Relaxed surfaces of TiTaB2 (Pmc21)

Miller indices refer to the conventional cell with roughly a = 3.1 Å, b = 4.6 Å, c = 6.1 Å. A slab's termination, or an adsorbate's site, needn't be the most stable one. Unless it was free, the lattice is the bulk crystal's, which may come from another functional.

A (102) slab (20 B, 10 Ta and 10 Ti atoms), relaxed in PBEsol with the first 16 atoms held:
40
Lattice="4.6056 0 0 0 8.6356 0 0 0 24.3594" pbc="T T F"
Ti 0.586 0.732 10.244
Ti 4.02 5.05 10.244
B 0.66 3.078 10.433
B 3.945 7.396 10.433
B 1.584 2.245 11.768
B 3.021 6.563 11.768
Ta 2.886 0.284 11.967
Ta 1.72 4.602 11.967
Ti 4.02 2.877 12.403
Ti 0.586 7.195 12.403
B 0.66 0.905 12.592
B 3.945 5.223 12.592
B 1.584 0.073 13.927
B 3.021 4.39 13.927
Ta 1.72 2.429 14.126
Ta 2.886 6.747 14.126
B 2.938 2.321 7.524
B 1.668 6.638 7.524
Ta 1.713 0.309 7.72
Ta 2.892 4.627 7.72
Ti 0.589 2.903 8.099
Ti 4.017 7.221 8.099
B 3.904 0.956 8.236
B 0.701 5.274 8.236
B 3.01 0.116 9.617
B 1.595 4.433 9.617
Ta 2.894 2.466 9.83
Ta 1.712 6.784 9.83
Ti 4.016 0.704 14.53
Ti 0.59 5.022 14.53
B 3.944 3.042 14.742
B 0.662 7.359 14.742
B 3.051 2.205 16.125
B 1.554 6.523 16.125
Ta 1.721 0.262 16.239
Ta 2.885 4.58 16.239
Ti 0.593 2.845 16.686
Ti 4.012 7.163 16.686
B 3.979 0.813 16.785
B 0.627 5.131 16.785

A (010) slab (12 B, 6 Ta and 6 Ti atoms), relaxed in PBEsol with the first 8 atoms held:
24
Lattice="3.063 0 0 0 6.0865 0 0 0 27.7929" pbc="T T F"
B 0 5.904 12.056
Ta 1.532 4.102 12.191
Ta 1.532 1.059 13.357
B 0 2.861 13.493
B 1.532 3.221 14.416
Ti 0 5.008 14.491
B 1.532 0.178 15.737
Ti 0 1.965 15.663
Ta 1.532 4.205 7.669
B 0 5.767 7.773
Ta 1.532 1.012 8.71
B 0 2.861 8.896
B 1.532 3.206 9.791
Ti 0 4.95 9.934
Ti 0 1.948 11.032
B 1.532 0.18 11.114
B 0 5.91 16.665
Ta 1.532 4.12 16.83
Ta 1.532 1.091 17.939
B 0 2.869 18.145
B 1.532 3.214 19.004
Ti 0 5.036 19.201
B 1.532 0.331 20.084
Ti 0 1.868 20.239

A (011) slab (12 B, 6 Ta and 6 Ti atoms), relaxed in PBEsol with the first 8 atoms held:
24
Lattice="3.063 0 0 0 7.6326 0 0 0 25.0161" pbc="T T F"
Ti 0 4.345 11.123
B 1.532 6.098 11.359
B 0 2.03 11.622
B 1.532 2.875 12.142
B 0 6.369 12.313
Ta 1.532 0.511 12.601
Ta 1.532 5.014 13.508
Ti 0 2.625 13.893
Ti 0 1.573 7.498
B 1.532 3.194 7.791
B 0 6.926 8.123
B 1.532 0.046 8.403
B 0 3.572 8.525
Ta 1.532 5.343 8.857
Ta 1.532 2.211 9.871
Ti 0 7.505 10.263
Ti 0 7.116 14.807
B 1.532 1.226 15.016
B 0 4.815 15.294
B 1.532 5.659 15.814
B 0 1.492 15.939
Ta 1.532 3.296 16.241
Ta 1.532 0.13 17.12
Ti 0 5.48 17.501

A (021) slab (20 B, 10 Ta and 10 Ti atoms), relaxed in PBEsol with the first 12 atoms held:
40
Lattice="3.063 0 0 0 13.0151 0 0 0 24.6775" pbc="T T F"
B 1.532 11.731 10.608
B 1.532 2.03 10.766
B 0 2.02 11.758
B 0 5.375 12.025
Ti 0 7.736 12.199
Ti 0 10.997 12.218
Ta 1.532 0.382 12.522
Ta 1.532 3.641 12.536
B 1.532 6.038 12.761
B 1.532 9.352 12.92
B 0 9.342 13.911
B 0 12.697 14.178
B 0 0.368 7.779
B 0 3.714 7.886
Ti 0 9.384 7.948
Ti 0 6.083 7.971
Ta 1.532 1.969 8.207
Ta 1.532 11.816 8.229
B 1.532 4.39 8.341
B 1.532 7.727 8.642
B 0 7.717 9.602
B 0 11.06 9.869
Ti 0 0.399 10.1
Ti 0 3.688 10.112
Ta 1.532 6.078 10.365
Ta 1.532 9.336 10.367
Ti 0 2.039 14.377
Ti 0 5.307 14.366
Ta 1.532 7.711 14.662
Ta 1.532 10.971 14.666
B 1.532 0.359 14.925
B 1.532 3.655 15.048
B 0 3.655 16.01
B 0 7.022 16.507
Ti 0 12.613 16.544
Ti 0 9.404 16.599
Ta 1.532 2.015 16.784
Ta 1.532 5.29 16.754
B 1.532 7.659 16.937
B 1.532 11.017 16.955

A (112) slab (24 B, 12 Ta and 12 Ti atoms), relaxed in PBEsol with the first 16 atoms held:
48
Lattice="5.5312 0 0 -2.1387 7.9413 0 0 0 25.752" pbc="T T F"
Ti 3.347 4.061 11.36
B -1.398 6.277 11.499
B -0.377 2.603 11.705
Ta 0.584 4.755 11.943
Ti 0.488 7.615 11.857
B 3.537 1.836 12.059
B 2.516 6.062 12.315
Ta 5.39 0.37 12.438
Ti 1.651 2.423 13.314
B 2.437 4.639 13.453
B 3.458 0.965 13.66
Ti -1.208 5.977 13.812
Ta 4.419 3.117 13.898
B 1.841 0.198 14.014
B 0.819 4.424 14.27
Ta 1.555 6.673 14.392
Ti 1.234 7.34 7.535
B 4.179 1.604 7.697
B 3.056 5.921 7.923
Ti 0.464 2.973 7.969
Ta 0.504 0.123 8.097
B 1.516 5.13 8.216
B 2.527 1.403 8.331
Ta 3.272 3.653 8.553
Ti -0.493 5.7 9.305
B 0.283 7.917 9.518
B 1.346 4.248 9.76
Ti 4.308 1.311 9.926
Ta 2.266 6.407 10.032
B -0.302 3.485 10.085
B -1.328 7.709 10.353
Ta 1.553 2.014 10.458
Ti -0.042 0.779 15.29
B 0.736 3.003 15.411
B -0.372 7.257 15.64
Ti 2.645 4.311 15.717
Ta 2.734 1.466 15.838
B 3.508 6.491 15.95
B 4.655 2.782 16.245
Ta -0.137 5.031 16.446
Ti 1.629 7.074 17.211
B 4.547 1.354 17.44
B 3.37 5.613 17.508
Ti 1.005 2.678 17.693
Ta -1.095 7.771 17.739
B 1.846 4.811 17.78
B 2.87 1.181 18.107
Ta 3.624 3.392 18.188
